Relaxed point defects in Cd4Te3S (Pmm2)

Each is one defect in a periodic cell, named by the atoms that it adds and removes. Nearby atoms may have rearranged, and its site needn't be the most stable one. Unless it was free, the lattice is the bulk crystal's, which may come from another functional.

Cd in place of one Te atom (Cd25S6Te17, charge +2), relaxed in r2SCAN+rVV10:
48
Lattice="0 9.0173 -6.3052 0 9.0173 6.3052 13.4788 0 0" pbc="T T T"
Cd 8.958 9.017 -6.293
Te 6.721 9.013 -4.563
Te 11.211 9.026 -4.573
Cd 1.331 9.014 -3.865
Cd 6.761 6.523 -3.196
Cd 11.129 6.534 -3.196
Cd 6.76 11.505 -3.212
Cd 11.144 11.515 -3.186
Cd 2.222 11.842 -2.956
Cd 2.242 6.152 -2.925
Te 0.03 2.416 -1.457
Te 4.464 2.43 -1.48
Te 8.98 2.362 -1.46
Te 4.523 6.682 -1.51
Te 8.95 6.669 -1.476
Te 13.398 6.667 -1.518
Te 4.519 11.362 -1.531
Te 8.946 11.366 -1.488
Te 13.395 11.392 -1.492
Te 0.034 15.635 -1.458
Te 4.463 15.601 -1.478
Te 8.986 15.67 -1.454
Cd 4.523 9.03 0
Cd 8.973 9.021 0.02
Cd 13.445 9.023 0.008
Cd 8.993 4.522 0.323
Cd 8.984 13.501 0.321
Cd 13.429 4.542 0.39
Cd 4.535 4.561 0.368
Cd 4.526 13.464 0.368
Cd 13.43 13.519 0.403
S 2.24 4.594 1.594
S 6.755 4.55 1.634
Te 2.243 9.01 1.613
S 2.24 13.426 1.61
S 6.747 13.49 1.635
S 11.213 4.565 1.66
Te 6.728 9.017 1.705
Te 11.227 9.021 1.692
S 11.205 13.481 1.659
Cd 2.244 6.664 3.12
Cd 2.239 11.347 3.126
Cd 6.756 6.589 3.159
Cd 11.224 6.62 3.18
Cd 6.752 11.444 3.153
Cd 11.222 11.421 3.176
Cd 4.964 9.015 5.951
Cd 13.221 9.024 6.123

Cd in place of one Te atom (Cd25S6Te17, charge +4), relaxed in r2SCAN+rVV10:
48
Lattice="0 9.0173 -6.3052 0 9.0173 6.3052 13.4788 0 0" pbc="T T T"
Te 11.182 9.017 -4.709
Te 6.721 9.019 -4.558
Cd 11.101 6.414 -3.237
Cd 6.828 6.52 -3.236
Cd 6.828 11.522 -3.247
Cd 11.1 11.623 -3.243
Cd 2.376 5.933 -2.827
Cd 13.168 9.018 -2.793
Cd 2.367 12.12 -2.815
Te 4.498 2.435 -1.478
Te 9.023 2.395 -1.488
Te 0.068 2.473 -1.539
Te 13.469 6.564 -1.531
Te 4.618 6.674 -1.521
Te 9.002 6.7 -1.504
Te 8.999 11.333 -1.513
Te 4.623 11.366 -1.53
Te 13.456 11.465 -1.53
Te 0.068 15.561 -1.528
Te 4.5 15.604 -1.477
Te 9.023 15.637 -1.484
Cd 4.61 9.021 -0.055
Cd 8.967 9.019 0.01
Cd 0.031 9.013 0.234
Cd 4.64 4.562 0.349
Cd 8.971 4.551 0.275
Cd 4.644 13.469 0.345
Cd 8.971 13.472 0.276
Cd 0.022 4.362 0.53
Cd 0.018 13.66 0.532
S 2.316 4.641 1.557
S 6.813 4.57 1.64
S 11.23 4.595 1.565
Te 2.374 9.017 1.607
S 2.318 13.401 1.558
S 11.227 13.441 1.573
S 6.813 13.477 1.641
Te 6.761 9.022 1.703
Te 11.206 9.01 1.698
Cd 11.237 6.589 3.141
Cd 2.322 6.694 3.104
Cd 2.325 11.343 3.097
Cd 6.768 11.434 3.15
Cd 11.235 11.432 3.134
Cd 6.771 6.61 3.152
Cd 12.985 9.019 5.764
Cd 4.976 9.018 5.935
Cd 8.704 9.017 6.112

Cd in place of one Te atom (Cd25S6Te17, charge -2), relaxed in r2SCAN+rVV10:
48
Lattice="0 9.0173 -6.3052 0 9.0173 6.3052 13.4788 0 0" pbc="T T T"
Cd 3.882 9.05 -5.02
Te 6.685 9.021 -4.577
Te 10.809 9.001 -4.617
Cd 1.172 9.113 -4.148
Cd 2.594 6.724 -3.811
Cd 2.695 11.398 -3.762
Cd 11.369 11.403 -3.163
Cd 6.795 6.618 -3.079
Cd 11.346 6.601 -3.139
Cd 6.801 11.427 -3.084
Te 0.252 6.653 -1.67
Te 0.267 11.331 -1.684
Te 8.938 2.396 -1.56
Te 4.462 6.643 -1.524
Te 4.507 11.439 -1.472
Te 8.921 15.605 -1.54
Te 13.454 15.623 -1.499
Te 13.466 2.331 -1.435
Te 9.073 6.62 -1.426
Te 9.097 11.406 -1.449
Te 4.445 2.092 -1.233
Te 4.469 15.991 -1.234
Cd 0.037 8.992 -0.117
Cd 4.489 9.019 -0.033
Cd 8.981 9.019 0.025
Cd 13.077 17.956 0.003
Cd 4.497 4.481 0.246
Cd 0.041 4.599 0.293
Cd 0.04 13.385 0.286
Cd 4.516 13.619 0.276
Cd 8.946 4.459 0.399
Cd 8.958 13.529 0.417
S 11.245 4.469 1.618
S 2.28 4.734 1.615
S 2.274 13.356 1.615
S 11.254 13.539 1.635
S 6.71 4.495 1.694
Te 2.235 9.044 1.677
Te 6.723 9.019 1.704
Te 11.29 9.007 1.653
S 6.725 13.541 1.718
Cd 11.219 6.546 3.113
Cd 11.27 11.459 3.132
Cd 6.531 6.571 3.21
Cd 6.528 11.452 3.224
Cd 2.368 6.68 3.258
Cd 2.338 11.412 3.258
Cd 8.717 9.005 6.127

Cd in place of one Te atom (Cd25S6Te17, charge -4), relaxed in r2SCAN+rVV10:
48
Lattice="0 9.0173 -6.3052 0 9.0173 6.3052 13.4788 0 0" pbc="T T T"
Cd 8.891 8.99 -6.026
Cd 3.406 9.026 -5.336
Te 11.415 9.028 -4.777
Te 6.406 9.012 -4.746
Cd 0.884 9.063 -3.872
Cd 2.508 6.857 -3.563
Cd 2.645 11.199 -3.632
Cd 6.722 6.727 -3.141
Cd 11.342 6.718 -3.119
Cd 6.719 11.309 -3.149
Cd 11.338 11.319 -3.105
Te 13.406 2.407 -1.567
Te 13.406 15.589 -1.574
Te 8.934 2.256 -1.516
Te 9.017 6.651 -1.478
Te 0.188 11.43 -1.517
Te 9.014 11.38 -1.477
Te 8.914 15.752 -1.535
Te 4.482 2.126 -1.391
Te 0.13 6.567 -1.445
Te 4.493 6.626 -1.426
Te 4.506 11.452 -1.4
Te 4.483 15.941 -1.367
Cd 0.054 9.017 -0.087
Cd 4.472 9.03 0.025
Cd 8.964 9.013 0.043
Cd 4.486 4.387 0.255
Cd 8.951 4.409 0.294
Cd 8.952 13.614 0.303
Cd 4.499 13.687 0.297
Cd 13.459 4.467 0.401
Cd 13.468 13.499 0.383
S 6.743 4.411 1.649
S 2.283 4.56 1.624
S 2.276 13.517 1.641
S 11.158 4.391 1.659
Te 2.225 9.028 1.737
Te 6.73 9.015 1.734
Te 11.269 9.022 1.656
S 6.754 13.623 1.673
S 11.163 13.637 1.653
Cd 11.164 6.526 3.087
Cd 11.17 11.517 3.093
Cd 2.316 6.533 3.209
Cd 6.576 6.48 3.162
Cd 2.303 11.524 3.203
Cd 6.607 11.535 3.171
Cd 0.977 8.986 5.909

Cd in place of one Te atom (Cd25S6Te17, charge +3, atomic moments summing to 0.5 μB), relaxed in r2SCAN+rVV10:
48
Lattice="0 9.0173 -6.3052 0 9.0173 6.3052 13.4788 0 0" pbc="T T T"
Te 6.748 9.014 -4.564
Te 11.214 9.023 -4.585
Cd 0.516 9.027 -3.395
Cd 6.783 6.52 -3.213
Cd 11.103 6.477 -3.204
Cd 6.781 11.509 -3.228
Cd 11.109 11.571 -3.204
Cd 2.297 6.035 -2.879
Cd 2.284 11.99 -2.879
Te 0.055 2.441 -1.486
Te 4.48 2.43 -1.48
Te 9.01 2.38 -1.474
Te 4.554 6.684 -1.519
Te 8.96 6.678 -1.481
Te 13.42 6.669 -1.548
Te 4.556 11.353 -1.53
Te 8.956 11.357 -1.493
Te 13.412 11.374 -1.529
Te 0.057 15.604 -1.488
Te 4.481 15.599 -1.479
Te 9.012 15.651 -1.469
Cd 4.554 9.023 -0.011
Cd 8.968 9.019 0.016
Cd 13.446 9.014 0.094
Cd 8.988 4.532 0.31
Cd 8.986 13.491 0.311
Cd 13.468 4.495 0.426
Cd 4.585 4.565 0.356
Cd 4.584 13.46 0.354
Cd 13.467 13.555 0.433
S 2.274 4.623 1.577
S 6.782 4.556 1.637
S 11.232 4.581 1.616
Te 2.282 9.016 1.603
S 2.277 13.406 1.581
S 6.779 13.482 1.639
S 11.228 13.464 1.62
Te 6.741 9.018 1.708
Te 11.209 9.02 1.702
Cd 2.284 6.688 3.11
Cd 2.281 11.339 3.112
Cd 6.766 6.595 3.158
Cd 11.239 6.608 3.163
Cd 6.762 11.439 3.155
Cd 11.24 11.431 3.161
Cd 5.008 9.014 5.925
Cd 13.119 9.021 5.979
Cd 8.887 9.016 6.227

Cd in place of one Te atom (Cd25S6Te17, charge -1, atomic moments summing to 0.4 μB), relaxed in r2SCAN+rVV10:
48
Lattice="0 9.0173 -6.3052 0 9.0173 6.3052 13.4788 0 0" pbc="T T T"
Cd 4.232 8.429 -5.573
Te 10.978 9.09 -4.56
Te 6.766 8.968 -4.519
Cd 1.76 9.221 -4.49
Cd 2.703 6.688 -3.73
Cd 2.173 11.626 -3.39
Cd 11.341 6.656 -3.112
Cd 6.713 11.442 -3.107
Cd 11.278 11.541 -3.146
Cd 6.815 6.533 -3.049
Te 0.317 6.774 -1.776
Te 4.393 11.31 -1.562
Te 8.934 2.386 -1.526
Te 13.41 2.447 -1.498
Te 4.497 6.546 -1.481
Te 8.997 11.43 -1.462
Te 0.03 11.465 -1.469
Te 4.498 15.635 -1.456
Te 8.95 15.632 -1.489
Te 9.086 6.642 -1.414
Te 13.444 15.73 -1.411
Te 4.386 1.961 -1.139
Cd 0.022 9.01 -0.107
Cd 13.177 0.104 0.034
Cd 4.462 8.949 -0.043
Cd 8.977 9.05 0.018
Cd 0.03 4.707 0.2
Cd 4.458 4.374 0.308
Cd 4.501 13.399 0.296
Cd 8.988 4.474 0.388
Cd 8.896 13.525 0.431
Cd 13.473 13.543 0.417
S 6.727 4.471 1.648
S 11.281 4.568 1.603
S 2.214 4.764 1.593
Te 6.701 9.034 1.681
Te 11.275 9.024 1.653
Te 2.223 9.079 1.67
S 2.282 13.36 1.656
S 11.18 13.608 1.668
S 6.67 13.455 1.761
Cd 6.697 6.575 3.109
Cd 11.203 11.485 3.087
Cd 11.239 6.601 3.161
Cd 2.223 6.726 3.212
Cd 2.324 11.402 3.302
Cd 6.509 11.379 3.318
Cd 8.842 9.02 6.215

Cd in place of one Te atom (Cd25S6Te17, charge -3, atomic moments summing to 0.5 μB), relaxed in r2SCAN+rVV10:
48
Lattice="0 9.0173 -6.3052 0 9.0173 6.3052 13.4788 0 0" pbc="T T T"
Cd 8.915 9.006 -6.139
Cd 3.49 9.064 -5.384
Te 11.413 9.022 -4.752
Te 6.463 9.022 -4.736
Cd 0.87 9.045 -3.834
Cd 2.466 11.279 -3.663
Cd 2.351 6.767 -3.603
Cd 6.703 6.695 -3.163
Cd 6.701 11.353 -3.164
Cd 11.305 6.704 -3.097
Cd 11.295 11.325 -3.089
Te 8.949 2.311 -1.489
Te -0.001 2.399 -1.502
Te 4.418 6.663 -1.53
Te 8.977 6.652 -1.478
Te 0.138 11.434 -1.494
Te 4.431 11.412 -1.502
Te 8.978 11.385 -1.475
Te 13.471 15.578 -1.513
Te 8.941 15.72 -1.507
Te 4.536 2.143 -1.385
Te 0.09 6.547 -1.424
Te 4.519 15.927 -1.35
Cd 0.052 9.007 -0.078
Cd 4.457 9.028 -0.009
Cd 8.952 9.016 0.033
Cd 4.503 4.446 0.196
Cd 4.508 13.619 0.234
Cd 8.967 4.459 0.344
Cd 8.977 13.58 0.339
Cd 13.441 13.465 0.433
Cd 13.437 4.485 0.455
S 6.73 4.459 1.641
S 2.302 4.613 1.592
S 2.292 13.455 1.609
S 6.746 13.594 1.649
S 11.161 4.435 1.723
Te 2.229 9.022 1.735
Te 6.711 9.015 1.709
Te 11.263 9.025 1.654
S 11.17 13.589 1.719
Cd 11.218 6.584 3.145
Cd 2.365 6.547 3.217
Cd 6.603 6.513 3.169
Cd 2.354 11.499 3.212
Cd 6.641 11.519 3.153
Cd 11.221 11.458 3.16
Cd 1.07 8.971 5.856

One interstitial Cd atom (Cd49S12Te36, charge +2), relaxed in r2SCAN+rVV10:
97
Lattice="0 9.0173 -12.6104 0 -9.0173 -12.6104 -13.4788 9.0173 0" pbc="T T T"
S -6.748 4.519 -23.556
Cd -6.738 2.413 -22.094
Cd -2.244 2.412 -22.091
Cd -11.234 6.583 -22.083
Cd -6.744 6.583 -22.044
Te -0.012 -2.414 -20.4
Te -4.493 2.415 -20.407
Te -0.01 2.413 -20.401
Te -9.001 6.661 -20.394
Cd -4.494 -0.002 -19.075
Cd -13.253 9.016 -19.09
Cd -8.983 9.021 -18.905
Cd -13.46 4.472 -18.559
Cd -9.005 4.542 -18.559
Cd -4.493 4.535 -18.555
Cd -13.46 13.562 -18.56
Te -6.798 -0.001 -17.291
Te -2.189 0.003 -17.293
S -11.233 4.508 -17.257
S -6.745 4.542 -17.282
S -2.24 4.544 -17.283
Te -11.227 9.017 -17.195
Te -6.734 9.018 -17.231
Cd -2.146 -2.516 -15.785
Cd -11.237 2.444 -15.763
Cd -6.838 2.52 -15.785
Cd -2.145 2.522 -15.785
Cd -11.227 6.572 -15.763
Cd -6.757 6.607 -15.767
Cd -2.229 6.608 -15.767
Cd -11.227 11.464 -15.764
Cd -4.493 -0.001 -15.614
Te -4.495 -2.436 -14.099
Te -13.476 2.37 -14.087
Te -9.003 2.366 -14.067
Te -4.491 2.435 -14.099
Te -8.989 6.649 -14.087
Te -4.493 6.623 -14.104
Te -13.461 6.654 -14.066
Te 0.001 6.652 -14.085
Te -13.46 11.387 -14.066
Te -8.989 11.389 -14.087
Cd -13.476 0.003 -12.614
Cd -9.017 0.002 -12.594
Cd -13.451 9.021 -12.597
Cd -8.992 9.019 -12.62
Cd -4.492 9.017 -12.641
Cd -4.495 -0.002 -12.452
Cd -13.472 4.494 -12.256
Cd -8.993 4.524 -12.256
Cd -13.472 13.545 -12.255
Cd -8.994 13.51 -12.251
Cd -4.492 -4.646 -12.133
Cd -4.492 4.645 -12.131
S -11.232 4.51 -10.962
S -11.233 13.527 -10.958
S -2.237 -4.5 -10.946
Te -11.25 0.002 -10.909
Te -6.779 0.001 -10.901
Te -2.209 0.002 -10.903
S -6.749 4.5 -10.946
S -2.236 4.499 -10.944
Te -11.217 9.018 -10.914
Te -6.733 9.019 -10.947
Te -2.255 9.017 -10.942
Cd -11.234 2.439 -9.474
Cd -11.23 6.583 -9.476
Cd -6.742 6.608 -9.486
Cd -2.246 6.605 -9.482
Cd -11.229 11.453 -9.475
Cd -2.243 -2.433 -9.438
Cd -6.74 2.436 -9.436
Cd -2.244 2.434 -9.434
Te -4.492 -2.365 -7.785
Te -8.999 2.359 -7.788
Te -4.493 2.364 -7.781
Te -8.974 6.605 -7.793
Te -4.495 6.6 -7.8
Te -13.465 6.659 -7.789
Te -13.463 11.373 -7.787
Te -8.973 11.43 -7.793
Cd -9.211 9.017 -6.481
Cd -4.493 -0.002 -6.309
Cd -0.003 -0.001 -6.296
Cd -9.004 4.475 -5.95
Cd -4.494 4.485 -5.944
S -6.746 4.477 -4.671
S -2.241 4.478 -4.672
Te -2.252 0.002 -4.622
S -11.232 4.51 -4.647
Te -11.238 9.016 -4.587
Cd -6.757 2.412 -3.157
Cd -2.227 2.413 -3.158
Cd -6.845 6.498 -3.171
Cd -11.239 6.573 -3.151
Te -4.491 2.393 -1.496
Te -9.009 6.651 -1.451

One S vacancy (Cd48S11Te36, charge -2), relaxed in r2SCAN+rVV10:
95
Lattice="0 9.0173 -12.6104 0 -9.0173 -12.6104 -13.4788 9.0173 0" pbc="T T T"
S -6.787 4.502 -23.571
Cd -6.721 2.386 -22.11
Cd -2.132 2.526 -22.074
Cd -11.248 6.622 -22.137
Cd -6.767 6.593 -22.085
Te -13.169 11.527 -20.683
Te -0.01 -2.313 -20.424
Te -4.447 2.399 -20.442
Te -9.019 6.598 -20.404
Cd -13.363 9.2 -19.12
Cd -4.496 0.001 -18.999
Cd -8.967 8.954 -18.887
Cd -13.477 13.522 -18.692
Cd -9.001 4.448 -18.575
Cd -4.509 4.525 -18.577
Cd -13.469 4.572 -18.572
Te -6.817 -0.078 -17.408
Te -2.176 0.08 -17.406
S -11.234 4.509 -17.25
S -6.754 4.489 -17.265
S -2.23 4.524 -17.313
Te -11.247 8.989 -17.236
Te -6.763 8.915 -17.14
Cd -2.239 -2.324 -15.887
Cd -6.752 2.323 -15.883
Cd -2.24 2.433 -15.826
Cd -2.227 6.601 -15.809
Cd -11.205 11.451 -15.82
Cd -11.252 2.44 -15.704
Cd -11.214 6.574 -15.699
Cd -6.851 6.479 -15.62
Te -4.489 -2.349 -14.163
Te -4.498 2.349 -14.164
Te -0.063 -2.33 -14.145
Te -8.93 2.334 -14.143
Te -4.477 6.629 -14.104
Te -8.991 11.287 -14.091
Te -13.471 11.446 -14.138
Te -13.477 15.764 -14.087
Te -13.403 2.641 -13.889
Te -9.064 6.377 -13.88
Cd -9.048 -0.039 -12.671
Cd -13.42 9.059 -12.674
Cd -4.495 0 -12.623
Cd -13.416 0.141 -12.615
Cd -9.056 8.881 -12.612
Cd -4.497 9.015 -12.615
Cd -4.548 -4.48 -12.278
Cd -4.443 4.476 -12.275
Cd -9.007 13.468 -12.299
Cd -13.46 13.584 -12.297
Cd -9.141 4.137 -11.864
Cd -13.335 4.88 -11.872
S -2.369 -4.43 -10.955
Te -6.769 -0.015 -10.962
Te -2.219 0.017 -10.964
S -6.624 4.43 -10.955
S -2.202 4.514 -10.96
S -11.234 13.524 -10.977
Te -11.203 0.073 -10.887
Te -11.27 8.939 -10.887
Te -6.76 8.96 -10.939
Te -2.232 9.074 -10.941
Cd -10.783 2.913 -10.023
Cd -11.678 6.088 -10.036
Cd -2.222 2.424 -9.472
Cd -6.854 6.491 -9.464
Cd -2.268 6.631 -9.5
Cd -11.224 11.408 -9.528
Cd -2.244 -2.394 -9.416
Cd -6.744 2.396 -9.415
Te -9.298 6.508 -8.076
Te -4.528 -2.329 -7.761
Te -9 2.274 -7.764
Te -4.462 2.328 -7.759
Te -4.542 6.619 -7.831
Te -13.462 6.738 -7.772
Te -8.981 11.333 -7.815
Te -13.451 11.437 -7.791
Cd -9.106 8.836 -6.514
Cd -0.027 0.058 -6.281
Cd -4.497 -0.001 -6.203
Cd -8.992 4.516 -6.082
Cd -4.484 4.493 -5.966
S -11.235 4.509 -4.7
S -6.761 4.495 -4.701
S -2.238 4.527 -4.656
Te -11.223 9.044 -4.63
Te -2.228 0.097 -4.531
Cd -6.761 2.414 -3.203
Cd -11.262 6.584 -3.209
Cd -6.749 6.588 -3.215
Cd -2.139 2.534 -3.015
Te -4.51 2.383 -1.497
Te -8.996 6.593 -1.526
